Relaxed crystal structures

LiNiPO4 (Pnma), relaxed in HSE06:
{"group": "Pnma", "cell": {"a": 10.054, "b": 5.862, "c": 4.676}, "sites": [["Li", "4a", 0, 0, 0], ["Ni", "4c", 0.225, 0.25, 0.4844], ["P", "4c", 0.4059, 0.25, 0.9177], ["O", "4c", 0.0485, 0.25, 0.7011], ["O", "4c", 0.4006, 0.25, 0.2425], ["O", "8d", 0.1653, 0.5424, 0.2772]]}

LiCuPO4 (Pnma), relaxed in HSE06:
{"group": "Pnma", "cell": {"a": 9.818, "b": 6.109, "c": 4.707}, "sites": [["Li", "4a", 0, 0, 0], ["Cu", "4c", 0.2132, 0.25, 0.4422], ["P", "4c", 0.4037, 0.25, 0.9194], ["O", "4c", 0.0535, 0.25, 0.6831], ["O", "4c", 0.3933, 0.25, 0.2451], ["O", "8d", 0.1627, 0.5479, 0.2816]]}

LiCuPO4 (P21/c), relaxed in HSE06:
{"group": "P2_1/c", "cell": {"a": 6.146, "b": 4.675, "c": 9.941, "beta": 93.25}, "sites": [["Li", "2c", 0, 0, 0.5], ["Li", "2d", 0.5, 0, 0.5], ["Cu", "4e", 0.2523, 0.0347, 0.2181], ["P", "4e", 0.2361, 0.5814, 0.4057], ["O", "4e", 0.0162, 0.7888, 0.8534], ["O", "4e", 0.2435, 0.245, 0.8938], ["O", "4e", 0.2718, 0.6872, 0.5526], ["O", "4e", 0.4152, 0.7692, 0.8278]]}

CuPO4 (P21/c), no spin, relaxed in HSE06:
{"group": "P2_1/c", "cell": {"a": 6.336, "b": 4.67, "c": 9.481, "beta": 92.9}, "sites": [["Cu", "4e", 0.2232, 0.0595, 0.2169], ["P", "4e", 0.2155, 0.6072, 0.4057], ["O", "4e", -0.0044, 0.752, 0.87], ["O", "4e", 0.2226, 0.2114, 0.8731], ["O", "4e", 0.2754, 0.6528, 0.5636], ["O", "4e", 0.3747, 0.7147, 0.8241]]}

LiCuPO3F (Pnma), relaxed in HSE06:
{"group": "Pnma", "cell": {"a": 14.548, "b": 6.125, "c": 5.173}, "sites": [["Li", "4a", 0, 0, 0], ["Cu", "4c", 0.1604, 0.25, 0.3836], ["P", "4c", 0.3953, 0.25, 0.8818], ["O", "4c", -0.0248, 0.25, 0.8074], ["F", "4c", 0.4447, 0.25, 0.1588], ["O", "8d", 0.1615, 0.5469, 0.3771]]}

Li2PO3F (Pnma), relaxed in HSE06:
{"group": "Pnma", "cell": {"a": 10.882, "b": 5.908, "c": 4.786}, "sites": [["Li", "4a", 0, 0, 0], ["Li", "4c", 0.1861, 0.25, 0.5136], ["P", "4c", 0.4003, 0.25, 0.8675], ["O", "4c", 0.0323, 0.25, 0.7411], ["F", "4c", 0.4131, 0.25, 0.2016], ["O", "8d", 0.1633, 0.5345, 0.2881]]}

LiCoPO4 (Cc), relaxed in HSE06:
{"group": "Cc", "cell": {"a": 8.468, "b": 5.008, "c": 8.392, "beta": 107.46}, "sites": [["Li", "4a", 0, 0.1783, 0], ["Co", "4a", 0.2433, 0.3094, 0.7453], ["P", "4a", 0.3706, 0.1921, 0.1227], ["O", "4a", 0.0271, 0.1911, 0.5921], ["O", "4a", 0.2202, 0.2504, 0.97], ["O", "4a", 0.3378, 0.3249, 0.2753], ["O", "4a", 0.3975, 0.1095, 0.6531]]}
